Relaxed surfaces of Sc2NiSi2 (C2/m)

Miller indices refer to the conventional cell with roughly a = 9.8 Å, b = 4.0 Å, c = 9.5 Å, beta = 118.0°. A slab's termination, or an adsorbate's site, needn't be the most stable one. Unless it was free, the lattice is the bulk crystal's, which may come from another functional.

A (20-1) slab (6 Ni, 12 Sc and 12 Si atoms, net moment 2.7 μB), relaxed in r2SCAN+rVV10:
30
Lattice="3.9715 0 0 1.9857 8.3161 0 0 0 27.7159" pbc="T T F"
Sc 1.986 5.59 7.603
Sc 3.971 0.995 7.786
Si 3.971 3.737 7.818
Si 3.971 7.376 8.238
Ni 1.986 2.937 8.544
Ni 3.971 5.435 9.539
Si 1.986 0.951 9.729
Si 1.986 4.624 10.303
Sc 1.986 7.41 10.319
Sc 3.971 2.638 10.567
Sc 3.971 5.434 12.302
Si 1.986 3.429 12.475
Sc 1.986 0.676 12.557
Si 1.986 7.085 13.149
Ni 3.971 2.819 13.447
Ni 1.986 5.013 14.269
Si 3.971 0.748 14.567
Si 3.971 4.404 15.24
Sc 3.971 7.156 15.159
Sc 1.986 2.398 15.414
Sc 1.986 5.194 17.149
Sc 3.971 0.423 17.397
Si 3.971 3.208 17.412
Si 3.971 6.881 17.987
Ni 1.986 2.398 18.177
Ni 3.971 4.896 19.172
Si 1.986 0.456 19.478
Si 1.986 4.096 19.898
Sc 1.986 6.838 19.93
Sc 3.971 2.242 20.113

A (20-1) slab with Sc2 beyond the crystal's formula (8 Ni, 18 Sc and 16 Si atoms, net moment 4.9 μB), relaxed in r2SCAN+rVV10:
42
Lattice="3.9715 0 0 0 16.6322 0 0 0 26.3139" pbc="T T F"
Sc 0 10.557 7.703
Si 1.986 11.535 9.236
Sc 1.986 5.069 9.335
Sc 0 13.491 9.312
Sc 1.986 8.751 9.378
Sc 0 0.499 9.548
Si 0 3.236 9.574
Si 0 6.858 9.951
Si 1.986 15.188 10.027
Ni 1.986 2.422 10.304
Ni 0 10.874 10.29
Ni 1.986 13.102 11.109
Ni 0 4.96 11.293
Si 0 8.825 11.378
Si 1.986 0.447 11.502
Sc 1.986 6.949 12
Si 1.986 4.14 12.056
Si 0 12.473 12.093
Sc 0 15.213 12.075
Sc 0 2.157 12.288
Sc 1.986 10.476 12.274
Sc 0 4.95 14.026
Sc 1.986 13.263 14.04
Sc 0 8.526 14.239
Si 0 11.266 14.221
Sc 1.986 0.157 14.314
Si 1.986 2.967 14.258
Si 1.986 6.66 14.812
Si 0 14.914 14.936
Ni 0 2.146 15.021
Ni 1.986 10.637 15.205
Ni 1.986 4.684 16.01
Ni 0 12.865 16.024
Si 1.986 8.551 16.287
Si 0 0.249 16.363
Si 0 3.871 16.74
Sc 0 6.608 16.766
Sc 1.986 14.988 16.936
Sc 1.986 2.037 16.979
Sc 0 10.248 17.002
Si 1.986 12.204 17.078
Sc 0 13.182 18.611

A (20-1) slab with NiSc2 beyond the crystal's formula (12 Ni, 24 Sc and 22 Si atoms, net moment 5.9 μB), relaxed in r2SCAN+rVV10:
58
Lattice="7.943 0 0 1.9857 8.3161 0 0 0 27.7159" pbc="T T F"
Sc 5.997 5.523 7.644
Si 7.951 3.685 7.695
Sc 1.946 5.546 7.658
Sc 7.951 0.976 7.788
Sc 3.971 1.15 7.818
Si 3.988 7.33 8.211
Si 7.923 7.393 8.243
Ni 2.002 2.997 8.621
Ni 5.953 3.008 8.622
Ni 3.976 5.212 9.343
Ni 7.939 5.399 9.501
Si 2.005 0.941 9.735
Si 5.941 0.962 9.741
Si 1.993 4.631 10.338
Si 5.951 4.622 10.344
Sc 1.993 7.402 10.305
Sc 5.949 7.379 10.302
Sc 3.969 2.643 10.601
Sc 7.949 2.643 10.57
Sc 3.972 5.437 12.292
Sc 7.943 5.438 12.294
Si 1.985 3.439 12.51
Si 5.959 3.442 12.518
Sc 1.984 0.672 12.557
Sc 5.96 0.676 12.562
Si 1.989 7.091 13.137
Si 5.955 7.095 13.133
Ni 3.969 2.792 13.439
Ni 7.948 2.775 13.425
Ni 1.989 5.04 14.277
Ni 5.952 5.057 14.29
Si 3.968 0.741 14.579
Si 7.946 0.737 14.583
Si 3.972 4.393 15.206
Si 7.941 4.391 15.198
Sc 3.974 7.16 15.159
Sc 7.94 7.157 15.154
Sc 1.985 2.395 15.424
Sc 5.957 2.395 15.422
Sc 1.988 5.189 17.115
Sc 5.951 5.189 17.146
Sc 3.964 0.43 17.411
Sc 7.951 0.454 17.414
Si 3.964 3.202 17.378
Si 7.95 3.211 17.372
Si 3.952 6.891 17.981
Si 7.96 6.871 17.975
Ni 5.961 2.433 18.215
Ni 1.982 2.62 18.373
Ni 3.955 4.836 19.095
Ni 7.948 4.825 19.094
Si 5.977 0.44 19.473
Si 1.97 0.502 19.505
Sc 1.987 6.682 19.898
Sc 5.949 6.856 19.928
Si 5.949 4.147 20.021
Sc 4.011 2.286 20.058
Sc 7.903 2.309 20.072
